Relaxed structures: Fm-3m MgO(100) on I-42d CuBSe2(110)

8 cells of MgO(100) on 2 of CuBSe2(110), with [01-1] along [1-11]; the film is strained by +3.0% and −0.3% in the plane and −0.5% along its normal. The learned potential PET-MAD placed the film on the substrate, for up to three pairs of terminations. DFT then relaxed up to 6 Å on each side of the interface, with the rest of the substrate held and the rest of the film rigid, and the same atoms of each slab alone.

The interface (20 B, 20 Cu, 72 Mg, 72 O and 40 Se atoms), relaxed in r2SCAN+rVV10:
224
Lattice="6.0952 0 0 3.0293 11.7986 0 0 0 50.4" pbc="T T F"
Se 5.229 0.95 6.627
Se 3.696 6.85 6.627
Se 1.321 3.395 7.281
Se 5.883 9.294 7.281
B 5.563 2.562 7.627
Cu 1.894 5.713 7.558
B 4.03 8.461 7.627
Cu 6.456 11.612 7.558
Cu 5.966 0.221 8.792
Se 4.337 3.617 8.823
Cu 4.433 6.121 8.792
Se 2.804 9.516 8.823
B 2.36 2.938 9.002
B 6.922 8.837 9.002
Se 2.181 0.868 9.21
Se 6.743 6.767 9.21
Se 1.467 3.819 10.702
Se 6.029 9.718 10.702
Cu 5.363 2.962 10.884
B 7.603 5.894 10.881
Cu 3.83 8.861 10.884
B 6.07 11.793 10.881
Se 5.032 0.606 11.016
Se 3.5 6.506 11.016
Se 1.989 0.601 12.56
Se 6.551 6.501 12.56
B 0 0 12.732
Cu 2.281 2.95 12.732
B 4.562 5.899 12.732
Cu 6.843 8.849 12.732
Se 4.48 3.823 12.905
Se 2.947 9.722 12.905
Se 5.247 0.874 14.425
Se 3.714 6.773 14.425
Cu 3.048 0 14.597
B 5.329 2.95 14.597
Cu 1.515 5.899 14.597
B 3.796 8.849 14.597
Se 1.222 3.551 14.769
Se 5.785 9.45 14.769
Se 4.27 3.551 16.289
Se 2.737 9.45 16.289
Cu 0 0 16.461
B 2.281 2.95 16.461
Cu 4.562 5.899 16.461
B 6.843 8.849 16.461
Se 2.199 0.874 16.633
Se 6.762 6.773 16.633
Se 1.433 3.823 18.154
Se 5.995 9.722 18.154
B 3.048 0 18.326
Cu 5.329 2.95 18.326
B 1.515 5.899 18.326
Cu 3.796 8.849 18.326
Se 5.037 0.601 18.498
Se 3.503 6.501 18.498
Se 1.983 0.607 20.027
Se 6.546 6.489 20.038
Cu 2.287 2.965 20.201
B 4.551 5.874 20.17
Cu 6.867 8.846 20.17
B 9.118 11.784 20.177
Se 2.969 9.714 20.349
Se 4.494 3.804 20.357
Se 3.701 6.771 21.83
Se 5.259 0.864 21.861
B 5.398 2.943 22.047
B 3.876 8.844 22.029
Cu 2.952 0.217 22.208
Se 1.252 3.662 22.248
Se 5.838 9.521 22.21
Cu 7.48 6.228 22.308
B 2.489 2.522 23.346
B 7.076 8.374 23.321
Cu 4.805 5.684 23.575
Cu 3.343 11.56 23.594
Se 4.326 3.361 23.768
Se 2.823 9.225 23.757
Se 2.215 0.894 24.338
Se 6.628 6.851 24.422
O 5.938 2.23 27.144
O 2.894 5.176 27.127
O 5.933 5.177 27.133
O 5.919 8.136 27.149
O 2.865 11.08 27.117
O 5.915 11.072 27.143
Mg 1.354 0.76 27.19
Mg 4.406 0.76 27.168
O 2.889 2.24 27.159
Mg 1.364 3.704 27.185
Mg 4.417 3.702 27.176
Mg 4.402 6.657 27.182
Mg 7.476 6.653 27.173
O 2.878 8.133 27.154
Mg 4.393 9.603 27.179
Mg 7.443 9.605 27.192
O 1.362 0.753 29.249
O 4.413 0.753 29.245
Mg 2.89 2.232 29.246
Mg 5.933 2.231 29.244
O 1.363 3.708 29.249
O 4.413 3.707 29.25
Mg 2.888 5.178 29.243
Mg 5.933 5.181 29.242
O 4.406 6.653 29.248
O 7.455 6.652 29.245
Mg 2.879 8.13 29.247
Mg 5.925 8.128 29.245
O 4.395 9.607 29.249
Mg 2.869 11.08 29.245
Mg 5.918 11.079 29.244
O 7.447 9.606 29.251
Mg 1.365 0.755 31.332
Mg 4.413 0.755 31.332
O 2.888 2.23 31.328
O 5.935 2.23 31.328
Mg 1.362 3.706 31.332
Mg 4.411 3.706 31.332
O 2.884 5.18 31.329
O 5.932 5.181 31.329
Mg 4.405 6.654 31.333
Mg 7.453 6.654 31.331
O 2.878 8.129 31.329
O 5.926 8.129 31.328
Mg 4.399 9.605 31.332
Mg 7.447 9.605 31.333
O 2.873 11.079 31.33
O 5.92 11.079 31.329
O 1.366 0.755 33.415
O 4.414 0.755 33.415
Mg 2.888 2.23 33.415
Mg 5.935 2.23 33.415
O 1.361 3.705 33.415
O 4.409 3.705 33.415
Mg 2.883 5.18 33.415
Mg 5.931 5.18 33.415
O 4.405 6.655 33.415
O 7.452 6.655 33.415
Mg 2.878 8.13 33.415
Mg 5.926 8.13 33.415
O 4.4 9.604 33.415
O 7.448 9.604 33.415
Mg 2.874 11.079 33.415
Mg 5.921 11.079 33.415
Mg 1.366 0.755 35.496
Mg 4.414 0.755 35.496
O 2.888 2.23 35.496
O 5.935 2.23 35.496
Mg 1.361 3.705 35.496
Mg 4.409 3.705 35.496
O 2.883 5.18 35.496
O 5.931 5.18 35.496
Mg 4.405 6.655 35.496
Mg 7.452 6.655 35.496
O 2.878 8.13 35.496
O 5.926 8.13 35.496
Mg 4.4 9.604 35.496
Mg 7.448 9.604 35.496
O 2.874 11.079 35.496
O 5.921 11.079 35.496
O 1.366 0.755 37.578
O 4.414 0.755 37.578
Mg 2.888 2.23 37.578
Mg 5.935 2.23 37.578
O 1.361 3.705 37.578
O 4.409 3.705 37.578
Mg 2.883 5.18 37.578
Mg 5.931 5.18 37.578
O 4.405 6.655 37.578
O 7.452 6.655 37.578
Mg 2.878 8.13 37.578
Mg 5.926 8.13 37.578
O 4.4 9.604 37.578
O 7.448 9.604 37.578
Mg 2.874 11.079 37.578
Mg 5.921 11.079 37.578
O 2.886 2.23 39.645
O 5.933 2.23 39.645
O 2.881 5.179 39.645
O 5.929 5.179 39.645
O 2.877 8.129 39.645
O 5.924 8.129 39.645
O 2.872 11.079 39.645
O 5.92 11.079 39.645
Mg 1.363 0.755 39.662
Mg 4.411 0.755 39.662
Mg 1.359 3.705 39.662
Mg 4.406 3.705 39.662
Mg 4.402 6.654 39.662
Mg 7.449 6.654 39.662
Mg 4.397 9.604 39.662
Mg 7.445 9.604 39.662
O 1.364 0.755 41.724
O 4.411 0.755 41.724
Mg 2.885 2.23 41.742
Mg 5.933 2.23 41.742
O 1.359 3.705 41.724
O 4.407 3.705 41.724
Mg 2.881 5.18 41.742
Mg 5.928 5.18 41.742
O 4.402 6.654 41.724
O 7.45 6.654 41.724
Mg 2.876 8.13 41.742
Mg 5.924 8.13 41.742
O 4.397 9.604 41.724
O 7.445 9.604 41.724
Mg 2.872 11.079 41.742
Mg 5.919 11.079 41.742
Mg 1.364 0.755 43.815
Mg 4.411 0.755 43.815
O 2.886 2.23 43.835
O 5.934 2.23 43.835
Mg 1.359 3.705 43.815
Mg 4.407 3.705 43.815
O 2.881 5.18 43.835
O 5.929 5.18 43.835
Mg 4.402 6.655 43.815
Mg 7.45 6.655 43.815
O 2.877 8.13 43.835
O 5.925 8.13 43.835
Mg 4.398 9.604 43.815
Mg 7.445 9.604 43.815
O 2.872 11.079 43.835
O 5.92 11.079 43.835

The strained slab of Fm-3m MgO(100) alone (72 Mg and 72 O atoms), relaxed in r2SCAN+rVV10:
144
Lattice="6.0952 0 0 3.0293 11.7986 0 0 0 30.24" pbc="T T F"
Mg 1.371 0.752 6.804
Mg 4.419 0.752 6.804
O 2.893 2.227 6.762
O 5.941 2.227 6.762
Mg 1.367 3.702 6.804
Mg 4.414 3.702 6.804
O 2.888 5.177 6.762
O 5.936 5.177 6.762
Mg 4.41 6.652 6.804
Mg 7.457 6.652 6.804
O 2.884 8.127 6.762
O 5.931 8.127 6.762
Mg 4.405 9.601 6.804
Mg 7.453 9.601 6.804
O 2.879 11.076 6.762
O 5.927 11.076 6.762
O 1.371 0.752 8.873
O 4.419 0.752 8.873
Mg 2.893 2.227 8.866
Mg 5.941 2.227 8.866
O 1.367 3.702 8.873
O 4.415 3.702 8.873
Mg 2.888 5.177 8.866
Mg 5.936 5.177 8.866
O 4.41 6.652 8.873
O 7.457 6.652 8.873
Mg 2.884 8.126 8.866
Mg 5.931 8.126 8.866
O 4.405 9.601 8.873
O 7.453 9.601 8.873
Mg 2.879 11.076 8.866
Mg 5.927 11.076 8.866
Mg 1.371 0.752 10.955
Mg 4.419 0.752 10.955
O 2.893 2.227 10.954
O 5.941 2.227 10.954
Mg 1.367 3.702 10.955
Mg 4.415 3.702 10.955
O 2.889 5.177 10.954
O 5.936 5.177 10.954
Mg 4.41 6.652 10.955
Mg 7.458 6.652 10.955
O 2.884 8.127 10.954
O 5.932 8.127 10.954
Mg 4.405 9.601 10.955
Mg 7.453 9.601 10.955
O 2.879 11.076 10.954
O 5.927 11.076 10.954
O 1.372 0.752 13.039
O 4.419 0.752 13.039
Mg 2.893 2.227 13.039
Mg 5.941 2.227 13.039
O 1.367 3.702 13.039
O 4.415 3.702 13.039
Mg 2.889 5.177 13.039
Mg 5.936 5.177 13.039
O 4.41 6.652 13.039
O 7.458 6.652 13.039
Mg 2.884 8.126 13.039
Mg 5.932 8.126 13.039
O 4.406 9.601 13.039
O 7.453 9.601 13.039
Mg 2.88 11.076 13.039
Mg 5.927 11.076 13.039
Mg 1.372 0.752 15.12
Mg 4.419 0.752 15.12
O 2.893 2.227 15.12
O 5.941 2.227 15.12
Mg 1.367 3.702 15.12
Mg 4.415 3.702 15.12
O 2.889 5.177 15.12
O 5.936 5.177 15.12
Mg 4.41 6.652 15.12
Mg 7.458 6.652 15.12
O 2.884 8.126 15.12
O 5.932 8.126 15.12
Mg 4.406 9.601 15.12
Mg 7.453 9.601 15.12
O 2.88 11.076 15.12
O 5.927 11.076 15.12
O 1.372 0.752 17.202
O 4.419 0.752 17.202
Mg 2.893 2.227 17.202
Mg 5.941 2.227 17.202
O 1.367 3.702 17.202
O 4.415 3.702 17.202
Mg 2.889 5.177 17.202
Mg 5.936 5.177 17.202
O 4.41 6.652 17.202
O 7.458 6.652 17.202
Mg 2.884 8.126 17.202
Mg 5.932 8.126 17.202
O 4.406 9.601 17.202
O 7.453 9.601 17.202
Mg 2.88 11.076 17.202
Mg 5.927 11.076 17.202
Mg 1.369 0.752 19.285
Mg 4.417 0.752 19.285
O 2.891 2.227 19.269
O 5.939 2.227 19.269
Mg 1.364 3.702 19.285
Mg 4.412 3.702 19.285
O 2.887 5.176 19.269
O 5.934 5.176 19.269
Mg 4.407 6.651 19.285
Mg 7.455 6.651 19.285
O 2.882 8.126 19.269
O 5.93 8.126 19.269
Mg 4.403 9.601 19.285
Mg 7.45 9.601 19.285
O 2.878 11.076 19.269
O 5.925 11.076 19.269
O 1.369 0.752 21.348
O 4.417 0.752 21.348
O 1.365 3.701 21.348
O 4.412 3.701 21.348
O 4.408 6.651 21.348
O 7.455 6.651 21.348
O 4.403 9.601 21.348
O 7.451 9.601 21.348
Mg 2.891 2.227 21.366
Mg 5.939 2.227 21.366
Mg 2.886 5.177 21.366
Mg 5.934 5.177 21.366
Mg 2.882 8.127 21.366
Mg 5.929 8.127 21.366
Mg 2.877 11.076 21.366
Mg 5.925 11.076 21.366
Mg 1.369 0.752 23.439
Mg 4.417 0.752 23.439
Mg 1.365 3.702 23.439
Mg 4.412 3.702 23.439
Mg 4.408 6.652 23.439
Mg 7.455 6.652 23.439
Mg 4.403 9.601 23.439
Mg 7.451 9.601 23.439
O 2.892 2.227 23.459
O 5.939 2.227 23.459
O 2.887 5.177 23.459
O 5.935 5.177 23.459
O 2.882 8.126 23.459
O 5.93 8.126 23.459
O 2.878 11.076 23.459
O 5.926 11.076 23.459
